Relaxed crystal structures

LaNi9Ge4 (I4/mcm), relaxed in r2SCAN:
{"group": "I4/mcm", "cell": {"a": 7.924, "c": 11.67}, "sites": [["La", "4a", 0, 0, 0.25], ["Ni", "4d", 0, 0.5, 0], ["Ni", "16k", 0.0668, 0.2055, 0], ["Ni", "16l", 0.1238, 0.6238, 0.3185], ["Ge", "16l", 0.1737, 0.6737, 0.121]]}

La2Ni3 (Cmce), relaxed in r2SCAN:
{"group": "Cmce", "cell": {"a": 4.962, "b": 9.614, "c": 7.946}, "sites": [["La", "8f", 0, 0.346, 0.0948], ["Ni", "4a", 0, 0, 0], ["Ni", "8e", 0.25, 0.0886, 0.25]]}

La2Ni3 (P21/c), no spin, relaxed in r2SCAN:
{"group": "P2_1/c", "cell": {"a": 5.231, "b": 7.913, "c": 4.978, "beta": 112.91}, "sites": [["La", "4e", 0.6931, 0.0942, 0.3311], ["Ni", "2a", 0, 0, 0], ["Ni", "4e", 0.1785, 0.2478, 0.329]]}

La3Ni7Ge (Pn-3m), relaxed in r2SCAN:
{"group": "Pn-3m", "origin": 1, "cell": {"a": 8.999}, "sites": [["La", "12g", 0.2903, 0, 0], ["Ni", "24k", 0.3354, 0.3354, -0.0035], ["Ge", "4b", 0.25, 0.25, 0.25], ["Ni", "4c", 0.75, 0.75, 0.75]]}

La4C (Pm-3m), no spin, relaxed in r2SCAN:
{"group": "Pm-3m", "cell": {"a": 5.361}, "sites": [["La", "1a", 0, 0, 0], ["La", "3c", 0, 0.5, 0.5], ["C", "1b", 0.5, 0.5, 0.5]]}

LaNi9Ge2 (I41/amd), relaxed in r2SCAN:
{"group": "I4_1/amd", "origin": 2, "cell": {"a": 9.899, "c": 6.258}, "sites": [["La", "4a", 0, 0.75, 0.125], ["Ni", "4b", 0, 0.25, 0.375], ["Ge", "8d", 0, 0, 0.5], ["Ni", "32i", 0.1255, 0.0434, 0.1861]]}

LaNi2 (P63/mmc), relaxed in r2SCAN:
{"group": "P6_3/mmc", "cell": {"a": 5.165, "c": 8.52}, "sites": [["La", "4f", "1/3", "2/3", 0.0622], ["Ni", "2a", 0, 0, 0], ["Ni", "6h", 0.8401, 0.6802, 0.25]]}

La7Ni17 (I-42m), relaxed in r2SCAN:
{"group": "I-42m", "cell": {"a": 7.203, "c": 14.489}, "sites": [["La", "2b", 0, 0, 0.5], ["La", "4d", 0, 0.5, 0.25], ["La", "8i", 0.2265, 0.2265, 0.1136], ["Ni", "2a", 0, 0, 0], ["Ni", "8i", 0.1224, 0.1224, 0.3129], ["Ni", "8i", 0.1256, 0.1256, 0.8127], ["Ni", "16j", 0.6296, 0.1248, 0.0625]]}

La7Ni17 (C2), relaxed in r2SCAN:
{"group": "C2", "cell": {"a": 16.225, "b": 7.26, "c": 14.379, "beta": 115.91}, "sites": [["La", "2a", 0, 0, 0], ["La", "2b", 0, 0.0513, 0.5], ["La", "4c", 0.1019, 0.7319, 0.2079], ["La", "4c", 0.1056, 0.7575, 0.6933], ["La", "4c", 0.1085, 0.3399, 0.4081], ["La", "4c", 0.1265, 0.2769, 0.9448], ["La", "4c", 0.2475, 0.0336, 0.3676], ["La", "4c", 0.2481, 0.5425, 0.132], ["Ni", "4c", 0.0372, 0.4757, 0.7875], ["Ni", "4c", 0.0585, 0.1612, 0.2149], ["Ni", "4c", 0.0592, 0.3991, 0.0967], ["Ni", "4c", 0.0629, 0.4135, 0.5964], ["Ni", "4c", 0.0639, 0.166, 0.7229], ["Ni", "4c", 0.0641, 0.6432, 0.9666], ["Ni", "4c", 0.0662, 0.9268, 0.3518], ["Ni", "4c", 0.0665, 0.9062, 0.8463], ["Ni", "4c", 0.0676, 0.6733, 0.4759], ["Ni", "4c", 0.1849, 0.1606, 0.6526], ["Ni", "4c", 0.1864, 0.1442, 0.1565], ["Ni", "4c", 0.1858, 0.6501, 0.9054], ["Ni", "4c", 0.1873, 0.8993, 0.034], ["Ni", "4c", 0.1868, 0.9218, 0.5345], ["Ni", "4c", 0.1879, 0.4042, 0.7833], ["Ni", "4c", 0.1957, 0.3987, 0.2809], ["Ni", "4c", 0.2, 0.6771, 0.4214]]}

La5Ni11 (R3m), relaxed in r2SCAN:
{"group": "R3m", "cell": {"a": 10.256, "c": 25.415}, "sites": [["La", "3a", 0, 0, 0.5], ["La", "9b", 0.4907, 0.5093, -0.0067], ["La", "9b", 0.5034, 0.4966, 0.5018], ["La", "3a", 0, 0, 0.1208], ["La", "3a", 0, 0, 0.6276], ["La", "9b", 0.5019, 0.4981, 0.1192], ["La", "9b", 0.1372, 0.8628, 0.9623], ["Ni", "3a", 0, 0, 0.0231], ["Ni", "3a", 0, 0, 0.3094], ["Ni", "3a", 0, 0, 0.8083], ["Ni", "9b", 0.4975, 0.5025, 0.3112], ["Ni", "9b", 0.5005, 0.4995, 0.8109], ["Ni", "18c", 0.2473, 0.0022, 0.0609], ["Ni", "9b", 0.2493, 0.7507, 0.0607], ["Ni", "9b", 0.7504, 0.2496, 0.0602], ["Ni", "18c", 0.249, -0.0009, 0.5604], ["Ni", "9b", 0.2494, 0.7506, 0.5557], ["Ni", "9b", 0.7495, 0.2505, 0.5621]]}

La7Ni16 (I-42m), relaxed in PBEsol:
{"group": "I-42m", "cell": {"a": 7.201, "c": 14.231}, "sites": [["La", "2b", 0, 0, 0.5], ["La", "4d", 0, 0.5, 0.25], ["La", "8i", 0.1979, 0.1979, 0.1036], ["Ni", "8i", 0.1185, 0.1185, 0.3148], ["Ni", "8i", 0.1376, 0.1376, 0.8019], ["Ni", "16j", 0.6178, 0.1312, 0.0654]]}
